Relaxed structures from a DFT study of the recoil ejection of H3O from the surface of α-quartz SiO2(0001) with 9.7 geminal silanols per nm², then modified (added HCl: 4.2 per nm²)

They can include metastable forms, forms that only their symmetry keeps from distorting, and reference structures, such as a clean host or a free molecule. Many lattices were held, and may come from another functional. Learned potentials proposed many of the starting structures, and made any amorphous part.

A slab (6 Cl, 34 H, 84 O and 35 Si atoms), relaxed in r2SCAN with the first 56 atoms held:
159
Lattice="12.8783 0 0 -6.4392 11.153 0 0 0 26.7" pbc="T T F"
O 4.898 0.035 2
H 0.004 0.703 2.009
O 0.299 1.628 2
H 8.283 2.296 2.009
O 8.578 3.221 2
H 3.683 3.89 2.009
O 3.978 4.815 2
H -0.916 5.483 2.009
O -0.621 6.408 2
H 7.363 7.076 2.009
O 7.658 8.001 2
H 2.764 8.669 2.009
O 3.058 9.595 2
H -1.836 10.263 2.009
H 6.634 0.006 2.192
H 2.035 1.599 2.192
H 10.314 3.192 2.192
H 5.714 4.786 2.192
H 1.115 6.379 2.192
H -3.484 7.972 2.192
H 4.794 9.565 2.192
O 7.541 0.274 2.441
O 2.942 1.867 2.441
O -1.658 3.46 2.441
O 6.621 5.053 2.441
O 2.022 6.647 2.441
O -2.578 8.24 2.441
O 5.701 9.833 2.441
Si 4.106 0.968 3.098
Si -0.493 2.562 3.098
Si 7.786 4.155 3.098
Si 3.187 5.748 3.098
Si -1.413 7.341 3.098
Si 6.866 8.935 3.098
Si 2.267 10.528 3.098
O 9.677 0.513 3.697
O 5.077 2.107 3.697
O 0.478 3.7 3.697
O 8.757 5.293 3.697
O 4.157 6.887 3.697
O -0.442 8.48 3.697
O -5.042 10.073 3.697
O -0.869 1.538 4.291
O 7.41 3.131 4.291
O 2.81 4.724 4.291
O -1.789 6.317 4.291
O 6.49 7.911 4.291
O 1.891 9.504 4.291
O -2.709 11.097 4.291
Si 10.744 0.739 4.89
Si 6.144 2.333 4.89
Si 1.545 3.926 4.89
Si -3.054 5.519 4.89
Si 5.225 7.113 4.89
Si 0.625 8.706 4.89
Si -3.974 10.299 4.89
O 6.641 0.922 5.492
O 1.998 2.525 5.546
O 10.311 4.126 5.536
O 5.664 5.691 5.5
O 1.116 7.293 5.484
O -3.495 8.893 5.509
O 4.792 10.49 5.522
O 10.08 1.597 6.095
O 5.449 3.167 6.092
O 0.851 4.779 6.084
O 9.127 6.37 6.081
O 4.542 7.952 6.086
O -0.056 9.531 6.087
O -4.664 11.143 6.089
Si 1.737 1.465 6.739
Si 10.054 3.076 6.739
Si 5.398 4.656 6.712
Si 0.822 6.27 6.697
Si -3.791 7.853 6.71
Si 4.478 9.435 6.708
Si -0.101 11.024 6.68
O 4.855 0.069 7.272
O 3.002 9.652 7.315
O 8.611 3.295 7.433
O 3.971 4.87 7.44
O -0.616 6.544 7.373
O 7.635 8.106 7.369
O 0.308 1.661 7.469
O 6.558 4.886 7.811
O 1.948 6.47 7.836
O 7.427 0.07 7.854
O 2.883 1.651 7.871
O -1.681 3.281 7.875
O -2.689 8.054 7.875
O 5.562 9.604 7.9
Si 4.183 0.908 8.467
Si 7.832 4.209 8.516
Si 3.222 5.797 8.543
Si -1.365 7.396 8.526
Si 6.871 8.915 8.538
Si 2.284 10.501 8.489
Si -0.442 2.543 8.602
O 9.765 0.441 9.044
O 5.262 1.936 9.058
O 8.83 5.341 9.081
O 4.241 6.905 9.101
O -0.43 8.555 9.13
O 0.635 3.574 9.231
O -5.043 10.058 9.158
O -1.794 6.433 9.749
O 1.872 9.572 9.734
O -2.69 11.077 9.68
O 7.341 3.354 9.789
O 2.758 4.945 9.837
O 6.493 7.947 9.774
O 11.902 1.67 9.851
Si 6.154 2.405 10.329
Si -3.027 5.581 10.311
Si -3.997 10.409 10.318
Si 10.594 0.869 10.359
Si 1.674 3.915 10.412
Si 5.179 7.214 10.383
Si 0.6 8.798 10.367
O 2.603 2.614 10.859
O 1 7.366 10.969
O 6.951 1.23 11.09
H 3.572 2.823 11.094
O 5.578 5.835 11.144
H 2.178 1.476 11.205
H 9.968 3.416 11.235
O 10.31 4.342 11.164
H -3.848 7.629 11.223
O -3.656 9.097 11.205
O 4.636 10.712 11.188
O 1.813 0.41 11.325
H 8.714 1.611 11.349
O 9.668 1.844 11.278
O 5.106 3.234 11.274
H 5.198 4.221 11.256
H 4.391 9.136 11.307
H 6.604 0.345 11.356
O 9.055 6.618 11.373
O 4.435 8.157 11.467
O -0.038 9.817 11.474
H 1.395 7.282 11.856
H 6.087 5.932 11.994
H -3.072 9.157 12.034
H 5.204 10.826 11.995
Cl 0.708 4.484 12.071
H 1.228 0.18 12.164
H 8.48 6.318 12.214
H -0.583 9.461 12.205
H 3.511 7.725 12.756
Cl 4.389 1.068 13.528
Cl 7.381 5.986 13.548
Cl 6.578 10.86 13.5
Cl -2.094 8.847 13.648
Cl 2.628 7.397 13.691
H -2.082 10.926 13.74
H 7.706 7.692 14.31
H 7.47 9.36 14.26
H -3.891 8.714 14.409
O -4.862 8.599 14.674
